Relaxed crystal structures

RbK2TmV2O8 (P-3m1), relaxed in r2SCAN:
{"group": "P-3m1", "cell": {"a": 5.891, "c": 7.601}, "sites": [["Rb", "1a", 0, 0, 0], ["K", "2d", "1/3", "2/3", 0.3103], ["Tm", "1b", 0, 0, 0.5], ["V", "2d", "1/3", "2/3", 0.7517], ["O", "2d", "1/3", "2/3", 0.9686], ["O", "6i", 0.1743, 0.8257, 0.6715]]}

Rb6K12Tm5IrV12O48 (P-31m), relaxed in r2SCAN:
{"group": "P-31m", "cell": {"a": 10.137, "c": 15.148}, "sites": [["Ir", "1a", 0, 0, 0], ["Tm", "2c", "1/3", "2/3", 0], ["Tm", "1b", 0, 0, 0.5], ["Tm", "2d", "1/3", "2/3", 0.5], ["Rb", "2e", 0, 0, 0.2463], ["Rb", "4h", "1/3", "2/3", 0.2487], ["K", "6k", 0.6664, 0, 0.9072], ["K", "6k", 0.6676, 0, 0.4031], ["V", "6k", 0.6782, 0, 0.122], ["V", "6k", 0.666, 0, 0.6273], ["O", "6k", 0.6856, 0, 0.2309], ["O", "6k", 0.6622, 0, 0.7361], ["O", "6k", 0.8361, 0, 0.0772], ["O", "12l", 0.1596, 0.6734, 0.0847], ["O", "6k", 0.8261, 0, 0.5873], ["O", "12l", 0.1596, 0.6663, 0.5867]]}

Rb6K12Tm5AuV12O48 (C2/m), relaxed in r2SCAN:
{"group": "C2/m", "cell": {"a": 10.252, "b": 17.537, "c": 15.234, "beta": 91.11}, "sites": [["Au", "2a", 0, 0, 0], ["Tm", "4g", 0, 0.3332, 0], ["Tm", "2c", 0, 0, 0.5], ["Tm", "4h", 0, 0.3339, 0.5], ["Rb", "4i", 0.0121, 0, 0.2501], ["Rb", "8j", -0.0093, 0.3364, 0.2502], ["K", "4i", 0.6688, 0, 0.9111], ["K", "8j", 0.173, 0.159, 0.9013], ["K", "4i", 0.6665, 0, 0.4088], ["K", "8j", 0.1653, 0.167, 0.4014], ["V", "4i", 0.6474, 0, 0.1387], ["V", "8j", 0.1611, 0.1617, 0.119], ["V", "4i", 0.6699, 0, 0.6266], ["V", "8j", 0.1691, 0.1669, 0.6251], ["O", "4i", 0.6149, 0, 0.2448], ["O", "8j", 0.1682, 0.1569, 0.2268], ["O", "4i", 0.6852, 0, 0.7345], ["O", "8j", 0.1772, 0.1691, 0.7333], ["O", "4i", 0.8084, 0, 0.1221], ["O", "8j", 0.0821, 0.0791, 0.077], ["O", "8j", 0.8159, 0.3334, 0.0767], ["O", "8j", 0.0797, 0.4185, 0.0884], ["O", "8j", 0.0762, 0.2416, 0.0874], ["O", "4i", 0.8238, 0, 0.5809], ["O", "8j", 0.0854, 0.087, 0.5882], ["O", "8j", 0.8245, 0.3333, 0.582], ["O", "8j", 0.0877, 0.4198, 0.5884], ["O", "8j", 0.0866, 0.2465, 0.5865]]}

Rb6K12Tm6RhV11O48 (P31m), relaxed in r2SCAN:
{"group": "P31m", "cell": {"a": 10.197, "c": 15.214}, "sites": [["Rh", "1a", 0, 0, 0.3902], ["V", "2b", "1/3", "2/3", 0.3755], ["V", "1a", 0, 0, 0.878], ["V", "2b", "1/3", "2/3", 0.8759], ["V", "3c", 0.6658, 0, 0.1231], ["V", "3c", 0.6678, 0, 0.624], ["Rb", "3c", 0.3325, 0, 0.0004], ["Rb", "3c", 0.3453, 0, 0.5003], ["Tm", "3c", 0.3329, 0, 0.2492], ["Tm", "3c", 0.3337, 0, 0.7504], ["K", "1a", 0, 0, 0.162], ["K", "2b", "1/3", "2/3", 0.1551], ["K", "1a", 0, 0, 0.6686], ["K", "2b", "1/3", "2/3", 0.6555], ["K", "3c", 0.6693, 0, 0.3425], ["K", "3c", 0.6664, 0, 0.8447], ["O", "1a", 0, 0, 0.5031], ["O", "2b", "1/3", "2/3", 0.4842], ["O", "1a", 0, 0, 0.9862], ["O", "2b", "1/3", "2/3", 0.9842], ["O", "3c", 0.6657, 0, 0.0147], ["O", "3c", 0.6667, 0, 0.5155], ["O", "3c", 0.1598, 0, 0.3314], ["O", "6d", 0.4915, 0.665, 0.3355], ["O", "3c", 0.1588, 0, 0.8366], ["O", "6d", 0.4926, 0.6671, 0.8357], ["O", "3c", 0.5066, 0, 0.1633], ["O", "6d", 0.8407, 0.6652, 0.1632], ["O", "3c", 0.5087, 0, 0.6645], ["O", "6d", 0.8408, 0.6673, 0.6643]]}

Rb6K12Tm5AgV12O48 (C2/m), relaxed in r2SCAN:
{"group": "C2/m", "cell": {"a": 10.205, "b": 17.538, "c": 15.266, "beta": 90.6}, "sites": [["Ag", "2a", 0, 0, 0], ["Tm", "4g", 0, 0.3341, 0], ["Tm", "2c", 0, 0, 0.5], ["Tm", "4h", 0, 0.3337, 0.5], ["Rb", "4i", -0.0313, 0, 0.2474], ["Rb", "8j", -0.0266, 0.3362, 0.2505], ["K", "4i", 0.6817, 0, 0.9064], ["K", "8j", 0.1795, 0.1618, 0.897], ["K", "4i", 0.6552, 0, 0.4068], ["K", "8j", 0.1533, 0.1664, 0.3968], ["V", "4i", 0.6447, 0, 0.1321], ["V", "8j", 0.1547, 0.162, 0.117], ["V", "4i", 0.6781, 0, 0.6253], ["V", "8j", 0.1776, 0.167, 0.6227], ["O", "4i", 0.6639, 0, 0.2402], ["O", "8j", 0.1806, 0.1587, 0.2235], ["O", "4i", 0.656, 0, 0.7321], ["O", "8j", 0.1502, 0.1681, 0.7292], ["O", "4i", 0.7936, 0, 0.086], ["O", "8j", 0.0659, 0.0796, 0.0862], ["O", "8j", 0.8032, 0.3348, 0.064], ["O", "8j", 0.0613, 0.4182, 0.0961], ["O", "8j", 0.0668, 0.2427, 0.0907], ["O", "4i", 0.8435, 0, 0.6], ["O", "8j", 0.1054, 0.0872, 0.5763], ["O", "8j", 0.8437, 0.3328, 0.6], ["O", "8j", 0.1049, 0.4202, 0.5786], ["O", "8j", 0.106, 0.2466, 0.5757]]}

RbK2TmV2O8 (P-3m1), relaxed in HSEsol:
{"group": "P-3m1", "cell": {"a": 5.844, "c": 7.537}, "sites": [["Rb", "1a", 0, 0, 0], ["K", "2d", "1/3", "2/3", 0.309], ["Tm", "1b", 0, 0, 0.5], ["V", "2d", "1/3", "2/3", 0.7513], ["O", "2d", "1/3", "2/3", 0.9671], ["O", "6i", 0.1746, 0.8254, 0.6718]]}
